Relaxed structures from a DFT study of gaseous PCl3; name: phosphorus trichloride

They can include metastable forms and fragments. An ion may have rearranged or come apart. Learned potentials proposed many of the starting structures.

The neutral form of PCl3 (3 Cl and 1 P atoms, singlet), relaxed in ωB97X-D3(BJ):
4
pbc="F F F"
P -0.588 -0.042 -0.398
Cl 1.067 -1.043 -1.043
Cl 0.213 1.807 -0.08
Cl -0.692 -0.722 1.521

The cation of PCl3 (3 Cl and 1 P atoms, charge +1, doublet), relaxed in ωB97X-D3(BJ):
4
pbc="F F F"
P -0.363 -0.021 -0.242
Cl 0.995 -1.086 -1.133
Cl 0.157 1.847 -0.137
Cl -0.789 -0.739 1.511

The anion of PCl3 (3 Cl and 1 P atoms, charge -1, doublet), relaxed in ωB97X-D3(BJ):
4
pbc="F F F"
P -0.17 -0.452 -0.066
Cl 1.081 -0.708 -2.041
Cl 0.544 1.468 0.198
Cl -1.455 -0.308 1.909
